Relaxed structures from a DFT study of a C dangling bond (backed by three C, a C on a Si site of the top layer) near the interface of SiO2 on the polar faces of 4H-SiC (model 4)

They can include metastable forms and reference structures, such as a clean host or a free molecule. Learned potentials proposed many of the starting structures, and made any amorphous part.

A reaction's end (C92ClH8O62Si118, net moment 1 μB), relaxed in r2SCAN:
281
Lattice="11.0972 0 0 -0.4268 11.089 0 -0.2095 -0.4619 25.8273" pbc="T T T"
C 8.889 4.116 0.645
C 10.216 9.211 0.553
C 1.648 0.389 0.706
C 9.74 1.119 0.714
C 6.716 1.915 0.685
C 0.765 3.325 0.707
C 7.178 9.961 0.679
C 4.183 10.662 0.737
C 3.771 2.571 0.825
C 5.924 4.714 0.809
C 2.948 5.53 0.774
C -0.042 6.275 0.756
C 8.047 7.029 0.788
C 5.072 7.733 0.821
C 2.184 8.557 0.76
Si 6.317 0.149 1.252
Si 0.353 1.604 1.339
Si 8.454 2.368 1.296
Si 10.597 4.565 1.338
Si 1.681 6.784 1.299
Si 9.771 7.516 1.304
Si 0.807 9.744 1.307
Si 8.922 10.456 1.253
Si 3.351 0.838 1.371
Si 2.481 3.813 1.351
Si 7.63 5.301 1.37
Si 4.646 6.003 1.359
Si 6.771 8.236 1.377
Si 5.447 3.054 1.512
Si 3.843 8.967 1.509
C 6.349 0.126 3.192
C 0.363 1.595 3.229
C 8.471 2.346 3.209
C 10.603 4.554 3.232
C 1.662 6.787 3.215
C 9.764 7.521 3.213
C 0.795 9.722 3.21
C 8.912 10.458 3.178
C 3.354 0.843 3.261
C 5.477 3.057 3.345
C 2.49 3.809 3.251
C 7.625 5.291 3.26
C 4.655 6.014 3.26
C 6.775 8.254 3.261
C 3.809 8.983 3.343
Si 9.749 1.101 3.835
Si -0.054 6.288 3.842
Si 10.183 9.236 3.843
Si 7.201 9.983 3.842
Si 1.641 0.359 3.86
Si 6.779 1.83 3.88
Si 3.758 2.57 3.905
Si 0.782 3.321 3.863
Si 8.903 4.059 3.869
Si 5.924 4.795 3.906
Si 2.931 5.539 3.859
Si 8.061 7.022 3.868
Si 5.085 7.74 3.909
Si 2.075 8.495 3.877
Si 4.228 10.723 3.889
C 1.641 0.361 5.749
C 9.747 1.1 5.736
C 0.782 3.317 5.749
C 2.926 5.539 5.747
C -0.062 6.28 5.736
C 10.178 9.239 5.737
C 7.196 9.982 5.742
C 6.776 1.834 5.769
C 3.771 2.574 5.778
C 8.902 4.053 5.757
C 5.922 4.796 5.78
C 8.052 7.017 5.756
C 5.071 7.75 5.782
C 2.068 8.498 5.759
C 4.219 10.72 5.771
Si 8.05 0.606 6.398
Si 5.066 1.348 6.407
Si 2.061 2.091 6.388
Si 10.177 2.82 6.39
Si 7.2 3.56 6.404
Si 4.206 4.304 6.385
Si 1.215 5.044 6.37
Si 9.329 5.78 6.38
Si 6.344 6.52 6.404
Si 3.353 7.262 6.387
Si 0.358 8.005 6.379
Si 8.471 8.747 6.378
Si 5.495 9.484 6.399
Si 2.503 10.225 6.385
Si 10.601 10.963 6.376
C 11.027 -0.119 8.27
C 8.044 0.607 8.297
C 5.064 1.344 8.302
C 2.062 2.099 8.274
C 10.175 2.818 8.296
C 7.198 3.56 8.302
C 4.207 4.299 8.266
C 1.213 5.043 8.256
C 9.32 5.778 8.273
C 6.329 6.519 8.288
C 3.35 7.26 8.274
C 0.354 8.006 8.273
C 8.464 8.746 8.274
C 5.49 9.483 8.3
C 2.501 10.226 8.277
Si 1.643 0.376 8.885
Si 9.742 1.093 8.933
Si 6.769 1.838 8.936
Si 3.776 2.579 8.89
Si 0.783 3.331 8.911
Si 8.907 4.057 8.929
Si 5.907 4.789 8.907
Si 2.924 5.524 8.878
Si -0.067 6.268 8.881
Si 8.033 7.013 8.889
Si 5.052 7.758 8.915
Si 2.071 8.495 8.888
Si 10.169 9.249 8.889
Si 7.197 9.977 8.933
Si 4.205 10.707 8.932
C 2.926 5.509 10.748
C 1.644 0.388 10.754
C 9.731 1.09 10.84
C 6.765 1.84 10.835
C 3.776 2.572 10.763
C 0.779 3.338 10.81
C 8.908 4.062 10.833
C 5.897 4.783 10.791
C -0.064 6.267 10.754
C 8.024 7.012 10.758
C 5.045 7.759 10.81
C 2.067 8.49 10.764
C 10.17 9.254 10.768
C 7.193 9.98 10.838
C 4.2 10.7 10.84
Si 9.749 7.51 11.326
Si 3.348 0.871 11.416
Si 0.349 1.604 11.406
Si 5.456 3.057 11.434
Si 2.508 3.784 11.413
Si 7.6 5.286 11.413
Si 4.612 6.024 11.396
Si 1.653 6.744 11.353
Si 6.762 8.252 11.432
Si 0.796 9.75 11.353
Si 6.338 0.119 11.484
Si 8.468 2.345 11.487
Si 10.612 4.582 11.489
Si 3.746 8.968 11.472
Si 8.899 10.443 11.513
C 9.741 7.508 13.143
C 1.688 6.687 13.196
C 0.835 9.796 13.194
C 3.378 1.02 13.334
C 0.323 1.609 13.262
C 2.62 3.657 13.329
C 7.56 5.274 13.294
C 4.59 6.029 13.269
C 6.768 8.246 13.325
C 6.332 0.122 13.391
C 8.442 2.36 13.409
C 5.293 3.01 13.355
C 3.721 8.966 13.435
C 10.636 4.608 13.489
C 8.903 10.411 13.539
C 3.761 2.555 13.756
Si 8.09 7.016 13.821
Si 1.631 0.415 13.867
Si 5.808 4.783 13.898
Si 2.926 5.463 13.892
Si -0.008 6.476 13.935
Si 5.077 7.71 13.931
Si 1.892 8.421 13.925
Si 10.337 9.103 13.94
Si 9.748 1.104 13.997
Si 6.717 1.861 14.028
Si 0.824 3.279 13.966
Si 8.853 4.114 14.024
Si 4.172 10.735 13.968
Si 7.123 9.94 14.077
C 0.371 8.012 15.151
O 8.427 6.984 15.433
O 1.4 0.421 15.505
O 5.687 4.932 15.524
O 2.806 5.472 15.524
O 5.357 7.523 15.548
O 9.985 1.199 15.633
Cl 3.771 2.492 15.568
O 0.769 3.027 15.606
O 4.212 10.566 15.6
O 6.937 1.952 15.654
O 8.606 4.36 15.65
O 6.757 9.89 15.711
Si 0.396 1.535 16.174
H 0.377 8.07 16.233
Si 8.455 5.755 16.497
Si 5.617 6.23 16.512
Si 5.419 10.212 16.622
Si 2.904 5.513 17.139
Si 6.731 1.868 17.256
O 7.048 6.048 17.309
H 3.055 0.576 17.389
O 9.784 5.754 17.406
O 1.445 6.114 17.547
O 4.313 6.286 17.478
O 6.135 0.408 17.552
O 5.659 2.984 17.703
O 0.502 1.469 17.76
O 4.87 9.191 17.777
O 3.209 4.152 17.971
O 8.056 1.934 18.208
Si -0.023 6.217 18.246
O -0.352 7.772 18.591
Si 4.501 3.486 18.71
Si 0.239 0.887 19.238
O 10.513 10.39 19.163
Si 4.605 9.601 19.337
O 3.819 2.271 19.479
O 3.973 -0.286 19.552
O 0.052 5.242 19.56
Si 0.001 8.959 19.632
Si 8.502 1.957 19.781
O 5.347 4.385 19.778
O 1.606 9.006 19.753
O 10.124 1.78 19.855
O 6.013 9.961 19.983
O 1.611 0.966 20.095
Si 3.228 0.983 20.202
O 2.261 6.468 20.235
O 4.054 8.344 20.207
O 7.899 3.375 20.344
Si 2.545 8.019 20.628
O 7.949 0.766 20.749
Si 1.097 5.453 20.761
Si 6.444 3.895 20.881
O 8.297 9.294 20.949
O -0.487 8.491 21.108
Si 7.087 10.34 21.087
O 1.832 4.156 21.406
O 5.821 2.59 21.603
O 8.593 6.757 21.729
O 3.624 1.122 21.779
Si 9.18 8.264 21.807
O 6.585 5.121 21.919
O 0.407 6.172 22.04
O 2.154 8.215 22.206
Si 4.58 2.177 22.53
O 6.553 10.06 22.596
Si 7.521 6.111 22.767
Si 2.463 4.38 22.904
O 3.818 3.54 22.965
Si 1.398 7.027 23.032
O 2.624 5.96 23.31
O 6.653 7.374 23.388
O 9.193 8.563 23.414
Si 6.255 8.942 23.734
O 5.209 1.544 23.893
O 8.278 5.19 23.91
O 4.647 9.024 23.95
O 7.661 2.559 24.045
O 2.978 -0.347 24.139
O 1.007 1.432 24.105
O 10.131 3.248 24.091
O 1.486 3.926 24.084
O -0.012 10.06 24.073
O 0.338 7.468 24.176
Si 10.383 8.681 24.518
Si 8.667 3.733 24.582
Si 1.481 0.004 24.677
Si 0.484 2.845 24.688
Si 6.281 2.28 24.86
Si 3.473 9.623 24.872
O 7.044 9.473 25.051
O 5.75 3.84 25.217
O 2.458 8.327 25.198
H 9.535 0.668 25.441
H 2.776 5.078 25.511
H -0.257 5.796 25.489
H 7.798 6.567 25.525
H 3.627 2.121 25.558
H 4.803 7.275 25.556

A reaction's end (C92ClH8O62Si118, net moment 1 μB), relaxed in r2SCAN:
281
Lattice="11.0972 0 0 -0.4268 11.089 0 -0.2095 -0.4619 25.8273" pbc="T T T"
C 8.887 4.11 0.649
C 10.213 9.208 0.551
C 1.647 0.385 0.704
C 9.738 1.115 0.714
C 6.714 1.912 0.683
C 0.765 3.322 0.703
C 7.178 9.96 0.688
C 4.182 10.658 0.737
C 3.77 2.567 0.823
C 5.921 4.71 0.806
C 2.946 5.526 0.771
C -0.045 6.271 0.755
C 8.044 7.026 0.79
C 5.071 7.729 0.82
C 2.183 8.553 0.757
Si 6.315 0.147 1.254
Si 0.352 1.601 1.336
Si 8.451 2.363 1.296
Si 2.48 3.809 1.349
Si 10.596 4.561 1.337
Si 1.679 6.78 1.296
Si 9.769 7.513 1.304
Si 0.805 9.74 1.304
Si 8.921 10.452 1.256
Si 3.349 0.834 1.369
Si 7.628 5.297 1.368
Si 4.644 6 1.357
Si 6.769 8.232 1.379
Si 5.445 3.05 1.51
Si 3.841 8.964 1.508
C 6.346 0.122 3.192
C 0.361 1.592 3.226
C 8.468 2.341 3.208
C 2.488 3.806 3.248
C 10.601 4.55 3.231
C 1.659 6.783 3.212
C 9.762 7.517 3.212
C 0.793 9.718 3.208
C 8.91 10.455 3.179
C 3.352 0.839 3.259
C 5.474 3.053 3.343
C 7.622 5.287 3.258
C 4.653 6.011 3.259
C 6.773 8.25 3.262
C 3.807 8.979 3.341
Si 9.747 1.097 3.834
Si -0.056 6.284 3.84
Si 10.181 9.231 3.843
Si 7.199 9.979 3.841
Si 1.639 0.355 3.858
Si 6.776 1.826 3.88
Si 3.756 2.566 3.903
Si 0.78 3.317 3.861
Si 8.9 4.055 3.867
Si 5.921 4.792 3.904
Si 2.928 5.535 3.857
Si 8.059 7.018 3.867
Si 5.082 7.736 3.908
Si 2.072 8.491 3.875
Si 4.225 10.719 3.888
C 1.638 0.357 5.747
C 9.745 1.096 5.734
C 0.779 3.313 5.747
C 2.923 5.535 5.744
C -0.064 6.276 5.734
C 10.176 9.235 5.736
C 7.193 9.978 5.741
C 6.772 1.831 5.768
C 3.768 2.57 5.776
C 8.898 4.049 5.755
C 5.919 4.792 5.779
C 8.049 7.012 5.755
C 5.068 7.746 5.78
C 2.065 8.494 5.757
C 4.216 10.716 5.769
Si 8.047 0.603 6.395
Si 5.062 1.344 6.405
Si 2.058 2.087 6.386
Si 10.173 2.817 6.388
Si 7.197 3.557 6.403
Si 4.203 4.3 6.384
Si 1.212 5.04 6.367
Si 9.327 5.776 6.378
Si 6.341 6.516 6.402
Si 3.35 7.258 6.384
Si 0.356 8.001 6.377
Si 8.468 8.742 6.375
Si 5.492 9.48 6.398
Si 2.5 10.221 6.384
Si 10.598 10.96 6.373
C 11.024 -0.123 8.267
C 8.04 0.603 8.293
C 5.059 1.339 8.3
C 2.059 2.095 8.271
C 10.17 2.815 8.292
C 7.195 3.557 8.301
C 4.204 4.294 8.265
C 1.211 5.038 8.254
C 9.318 5.774 8.271
C 6.325 6.515 8.286
C 3.347 7.255 8.271
C 0.352 8.001 8.27
C 8.46 8.741 8.271
C 5.486 9.479 8.3
C 2.498 10.221 8.276
Si 1.64 0.373 8.882
Si 9.738 1.09 8.928
Si 6.764 1.835 8.933
Si 3.772 2.574 8.892
Si 0.779 3.327 8.906
Si 8.903 4.054 8.927
Si 5.903 4.785 8.906
Si 2.922 5.52 8.875
Si -0.068 6.263 8.88
Si 8.03 7.008 8.886
Si 5.048 7.753 8.913
Si 2.069 8.489 8.884
Si 10.166 9.244 8.883
Si 7.193 9.973 8.928
Si 4.201 10.704 8.931
C 2.924 5.506 10.744
C 1.639 0.384 10.752
C 9.724 1.087 10.834
C 6.759 1.837 10.832
C 3.771 2.566 10.766
C 0.773 3.333 10.803
C 8.903 4.059 10.832
C 5.892 4.78 10.791
C -0.065 6.262 10.754
C 8.021 7.006 10.756
C 5.042 7.755 10.809
C 2.067 8.482 10.761
C 10.167 9.248 10.76
C 7.191 9.977 10.833
C 4.196 10.697 10.843
Si 9.746 7.504 11.321
Si 0.793 9.741 11.341
Si 3.34 0.865 11.427
Si 0.342 1.601 11.397
Si 5.453 3.054 11.438
Si 2.5 3.783 11.408
Si 7.594 5.281 11.415
Si 4.608 6.018 11.398
Si 1.653 6.737 11.356
Si 6.761 8.248 11.424
Si 6.336 0.116 11.479
Si 8.459 2.343 11.483
Si 10.609 4.576 11.488
Si 3.743 8.964 11.469
Si 8.898 10.439 11.503
C 9.74 7.501 13.138
C 0.313 1.605 13.249
C 1.692 6.675 13.203
C 0.834 9.782 13.176
C 2.629 3.637 13.336
C 7.551 5.268 13.301
C 4.586 6.023 13.273
C 6.769 8.245 13.315
C 6.333 0.122 13.391
C 3.374 1.036 13.382
C 8.425 2.362 13.404
C 5.263 3 13.379
C 3.72 8.966 13.438
C 10.638 4.598 13.49
C 8.906 10.409 13.523
C 3.755 2.562 13.605
Si 8.088 7.012 13.816
Si 1.605 0.399 13.858
Si 5.793 4.77 13.91
Si 2.928 5.439 13.903
Si -0.01 6.468 13.934
Si 5.08 7.706 13.922
Si 1.888 8.414 13.921
Si 10.338 9.099 13.93
Si 9.732 1.108 13.981
Si 6.7 1.869 14.032
Si 0.833 3.262 13.963
Si 8.851 4.111 14.027
Si 4.177 10.735 13.951
Si 7.135 9.937 14.058
C 0.366 8.011 15.146
O 8.428 6.993 15.426
O 1.271 0.322 15.476
O 5.655 4.921 15.539
O 2.826 5.407 15.54
O 5.383 7.53 15.535
O 9.931 1.228 15.616
O 0.778 2.985 15.595
O 4.247 10.562 15.61
O 6.895 1.98 15.662
O 8.615 4.367 15.655
O 6.795 9.892 15.702
Si 0.353 1.504 16.162
H 0.366 8.079 16.227
H 3.79 0.667 16.285
Si 8.465 5.768 16.494
Si 5.622 6.239 16.507
Cl 3.351 1.849 16.634
Si 5.488 10.213 16.633
Si 2.92 5.544 17.152
Si 6.761 1.901 17.276
O 7.054 6.055 17.3
O 9.796 5.791 17.399
O 6.162 0.43 17.541
O 1.458 6.152 17.535
O 4.317 6.347 17.463
O 0.426 1.44 17.745
O 5.749 3.05 17.77
O 4.935 9.203 17.79
O 3.252 4.225 18.033
O 8.092 1.923 18.227
Si -0.01 6.256 18.238
O -0.333 7.811 18.59
Si 4.548 3.532 18.746
Si 0.237 0.916 19.249
O 10.498 10.421 19.219
Si 4.6 9.662 19.328
O 3.943 -0.228 19.411
O 0.07 5.279 19.548
O 3.877 2.352 19.578
Si -0.006 8.985 19.655
Si 8.53 1.974 19.806
O 5.382 4.444 19.815
O 1.596 9.053 19.796
O 10.153 1.833 19.887
O 5.964 10.085 20.023
O 1.635 1.027 20.054
Si 3.25 1.016 20.172
O 2.275 6.511 20.233
O 4.047 8.421 20.218
O 7.911 3.385 20.363
Si 2.548 8.059 20.647
O 8.016 0.772 20.784
Si 1.115 5.484 20.75
Si 6.458 3.904 20.91
O 8.241 9.252 20.935
O -0.511 8.499 21.116
Si 7.089 10.363 21.107
O 1.841 4.179 21.385
O 5.835 2.588 21.612
O 8.597 6.742 21.746
O 3.667 1.057 21.754
Si 9.157 8.259 21.808
O 6.591 5.106 21.975
O 0.421 6.19 22.032
O 2.166 8.226 22.23
Si 4.585 2.147 22.515
O 6.57 10.077 22.619
Si 7.531 6.109 22.797
O 3.791 3.494 22.947
Si 2.46 4.373 22.891
Si 1.408 7.029 23.042
O 2.632 5.952 23.308
O 6.662 7.38 23.403
O 9.184 8.572 23.413
Si 6.262 8.948 23.744
O 5.21 1.531 23.889
O 8.296 5.196 23.938
O 7.656 2.563 24.045
O 4.653 9.026 23.951
O 2.978 -0.352 24.139
O 1.016 1.431 24.103
O 10.126 3.23 24.093
O 1.47 3.93 24.065
O -0.014 10.059 24.071
O 0.333 7.466 24.176
Si 10.378 8.68 24.515
Si 8.668 3.726 24.59
Si 1.482 0 24.675
Si 0.484 2.842 24.683
Si 6.275 2.276 24.857
Si 3.474 9.619 24.871
O 7.048 9.478 25.062
O 5.739 3.835 25.215
O 2.459 8.321 25.195
H 9.531 0.662 25.441
H 2.773 5.073 25.508
H -0.261 5.792 25.487
H 7.794 6.567 25.528
H 3.626 2.117 25.556
H 4.804 7.273 25.555

A reaction's end (C92ClH8O62Si118, net moment 1 μB), relaxed in r2SCAN:
281
Lattice="11.0972 0 0 -0.4268 11.089 0 -0.2095 -0.4619 25.8273" pbc="T T T"
C 10.209 9.206 0.549
C 8.883 4.108 0.646
C 1.643 0.383 0.703
C 9.734 1.113 0.713
C 6.71 1.908 0.683
C 0.761 3.321 0.702
C 7.174 9.955 0.69
C 4.178 10.656 0.736
C 3.766 2.565 0.822
C 5.918 4.707 0.805
C 2.943 5.524 0.77
C -0.048 6.269 0.754
C 8.041 7.024 0.788
C 5.068 7.727 0.821
C 2.179 8.551 0.757
Si 6.312 0.143 1.253
Si 0.348 1.599 1.335
Si 8.448 2.361 1.295
Si 2.477 3.808 1.349
Si 10.592 4.559 1.336
Si 1.675 6.778 1.297
Si 9.765 7.512 1.302
Si 0.8 9.738 1.303
Si 8.917 10.45 1.257
Si 3.346 0.832 1.369
Si 7.625 5.295 1.367
Si 4.641 5.998 1.356
Si 6.766 8.229 1.382
Si 5.442 3.048 1.51
Si 3.838 8.962 1.508
C 6.344 0.121 3.192
C 0.358 1.591 3.226
C 8.466 2.341 3.207
C 2.485 3.805 3.248
C 10.598 4.549 3.229
C 1.657 6.782 3.212
C 9.759 7.516 3.211
C 0.79 9.717 3.207
C 8.908 10.454 3.179
C 3.349 0.838 3.258
C 5.472 3.052 3.343
C 7.62 5.286 3.257
C 4.65 6.01 3.258
C 6.77 8.248 3.263
C 3.804 8.978 3.341
Si 9.745 1.097 3.835
Si -0.059 6.283 3.84
Si 10.179 9.231 3.843
Si 7.197 9.979 3.842
Si 1.636 0.354 3.858
Si 6.774 1.825 3.88
Si 3.754 2.566 3.903
Si 0.778 3.317 3.861
Si 8.898 4.054 3.867
Si 5.92 4.791 3.904
Si 2.926 5.534 3.857
Si 8.057 7.016 3.867
Si 5.079 7.735 3.908
Si 2.07 8.49 3.875
Si 4.223 10.719 3.888
C 1.637 0.358 5.747
C 9.743 1.097 5.735
C 0.777 3.313 5.747
C 2.922 5.535 5.744
C -0.066 6.276 5.734
C 10.175 9.236 5.735
C 7.192 9.978 5.741
C 6.771 1.83 5.768
C 3.767 2.57 5.776
C 8.897 4.049 5.755
C 5.918 4.792 5.778
C 8.048 7.012 5.755
C 5.066 7.747 5.78
C 2.063 8.495 5.756
C 4.215 10.717 5.769
Si 8.046 0.603 6.397
Si 5.062 1.345 6.406
Si 2.057 2.087 6.386
Si 10.172 2.817 6.389
Si 7.196 3.556 6.403
Si 4.202 4.301 6.383
Si 1.211 5.04 6.367
Si 9.325 5.776 6.378
Si 6.34 6.516 6.402
Si 3.349 7.259 6.384
Si 0.354 8.002 6.376
Si 8.468 8.743 6.376
Si 5.491 9.48 6.398
Si 2.499 10.222 6.384
Si 10.597 10.96 6.375
C 11.023 -0.121 8.269
C 8.04 0.605 8.296
C 5.06 1.341 8.3
C 2.059 2.097 8.272
C 10.171 2.816 8.294
C 7.194 3.557 8.301
C 4.204 4.297 8.264
C 1.21 5.04 8.253
C 9.317 5.774 8.27
C 6.325 6.516 8.285
C 3.346 7.258 8.271
C 0.35 8.003 8.269
C 8.461 8.742 8.27
C 5.487 9.481 8.298
C 2.498 10.224 8.275
Si 1.64 0.375 8.884
Si 9.738 1.091 8.933
Si 6.765 1.836 8.938
Si 3.772 2.577 8.888
Si 0.778 3.328 8.908
Si 8.903 4.053 8.929
Si 5.904 4.787 8.905
Si 2.921 5.522 8.874
Si -0.07 6.265 8.878
Si 8.03 7.01 8.886
Si 5.048 7.756 8.912
Si 2.067 8.493 8.885
Si 10.166 9.246 8.886
Si 7.195 9.974 8.929
Si 4.202 10.705 8.931
C 2.922 5.509 10.744
C -0.067 6.265 10.75
C 1.642 0.388 10.755
C 9.726 1.089 10.84
C 6.759 1.839 10.838
C 3.772 2.572 10.761
C 0.774 3.337 10.807
C 8.903 4.058 10.834
C 5.894 4.781 10.791
C 8.022 7.009 10.754
C 5.042 7.759 10.804
C 2.064 8.489 10.76
C 10.169 9.252 10.764
C 7.194 9.977 10.83
C 4.199 10.7 10.839
Si 1.649 6.745 11.348
Si 9.746 7.509 11.321
Si 0.794 9.749 11.35
Si 3.348 0.871 11.415
Si 0.343 1.603 11.406
Si 5.453 3.056 11.437
Si 2.503 3.785 11.403
Si 7.597 5.284 11.412
Si 4.61 6.025 11.392
Si 6.761 8.25 11.424
Si 6.34 0.115 11.483
Si 8.459 2.341 11.499
Si 10.606 4.58 11.486
Si 3.743 8.969 11.469
Si 8.898 10.442 11.509
C 9.741 7.508 13.137
C 1.683 6.69 13.191
C 0.834 9.798 13.191
C 3.376 1.031 13.337
C 0.318 1.609 13.262
C 2.607 3.666 13.323
C 7.556 5.273 13.294
C 4.586 6.036 13.265
C 6.768 8.243 13.316
C 6.345 0.1 13.383
C 8.422 2.354 13.418
C 5.271 3.027 13.357
C 3.717 8.971 13.424
C 10.629 4.608 13.484
C 8.907 10.409 13.534
C 3.736 2.579 13.724
Si 8.089 7.016 13.814
Si 1.629 0.416 13.863
Si 5.804 4.793 13.895
Si 2.923 5.473 13.885
Si -0.013 6.476 13.931
Si 5.073 7.719 13.922
Si 1.892 8.425 13.92
Si 10.337 9.103 13.934
Si 9.738 1.106 14
Si 0.811 3.28 13.959
Si 8.845 4.107 14.026
Si 4.185 10.738 13.983
Si 6.671 1.839 14.098
Si 7.134 9.931 14.066
H 5.135 1.5 15.105
C 0.371 8.013 15.146
O 8.424 7.007 15.426
O 1.427 0.428 15.506
O 5.685 4.943 15.524
O 2.815 5.473 15.52
O 5.362 7.536 15.54
O 10.002 1.184 15.635
Cl 3.727 2.527 15.586
O 0.775 3.027 15.601
O 4.196 10.456 15.612
O 7.129 2.012 15.701
O 8.63 4.388 15.651
O 6.782 9.887 15.704
Si 0.409 1.53 16.17
H 0.373 8.077 16.227
Si 8.468 5.781 16.492
Si 5.627 6.248 16.506
Si 5.443 10.185 16.616
Si 2.92 5.535 17.134
Si 6.782 1.87 17.276
O 7.057 6.064 17.303
O 9.796 5.796 17.403
O 6.119 0.427 17.489
O 1.465 6.136 17.544
O 4.324 6.314 17.473
O 5.689 2.987 17.687
O 0.535 1.469 17.755
O 4.961 9.18 17.814
O 3.243 4.17 17.956
Si -0.006 6.252 18.238
O 8.059 1.889 18.285
O -0.323 7.808 18.584
Si 4.533 3.496 18.697
Si 0.257 0.912 19.241
O 10.512 10.419 19.182
Si 4.607 9.654 19.336
O 3.922 -0.263 19.409
O 3.834 2.288 19.46
O 0.071 5.279 19.551
Si 0 8.986 19.645
Si 8.539 1.961 19.842
O 5.383 4.387 19.767
O 1.6 9.041 19.801
O 10.164 1.827 19.864
O 5.949 10.143 20.04
O 1.626 0.997 20.095
Si 3.242 0.988 20.161
O 2.287 6.505 20.24
O 4.063 8.415 20.239
O 7.926 3.382 20.384
Si 2.558 8.054 20.654
O 8.053 0.769 20.841
Si 1.118 5.485 20.752
Si 6.457 3.895 20.891
O 8.213 9.232 20.929
O 10.573 8.512 21.104
Si 7.086 10.364 21.124
O 1.84 4.177 21.386
O 5.828 2.584 21.595
O 3.676 1.072 21.733
O 8.597 6.734 21.741
Si 9.149 8.254 21.8
O 6.571 5.117 21.936
O 0.421 6.196 22.029
O 2.167 8.225 22.234
Si 4.586 2.151 22.512
O 6.567 10.071 22.632
Si 7.518 6.102 22.779
O 3.795 3.499 22.943
Si 2.459 4.373 22.892
Si 1.406 7.03 23.044
O 2.627 5.95 23.311
O 6.653 7.371 23.392
O 9.18 8.57 23.405
Si 6.256 8.936 23.748
O 5.208 1.53 23.882
O 8.273 5.181 23.92
O 7.653 2.552 24.044
O 4.647 9.018 23.952
O 2.974 -0.353 24.135
O 1.009 1.427 24.101
O 10.123 3.234 24.09
O 1.471 3.923 24.065
O -0.018 10.056 24.069
O 0.327 7.464 24.176
Si 10.371 8.679 24.512
Si 8.662 3.721 24.585
Si 1.478 -0.003 24.674
Si 0.48 2.839 24.682
Si 6.272 2.271 24.857
Si 3.469 9.617 24.87
O 7.045 9.458 25.065
O 5.737 3.83 25.213
O 2.453 8.32 25.194
H 9.528 0.66 25.44
H 2.77 5.072 25.507
H -0.263 5.791 25.486
H 7.789 6.565 25.525
H 3.623 2.116 25.556
H 4.801 7.271 25.555
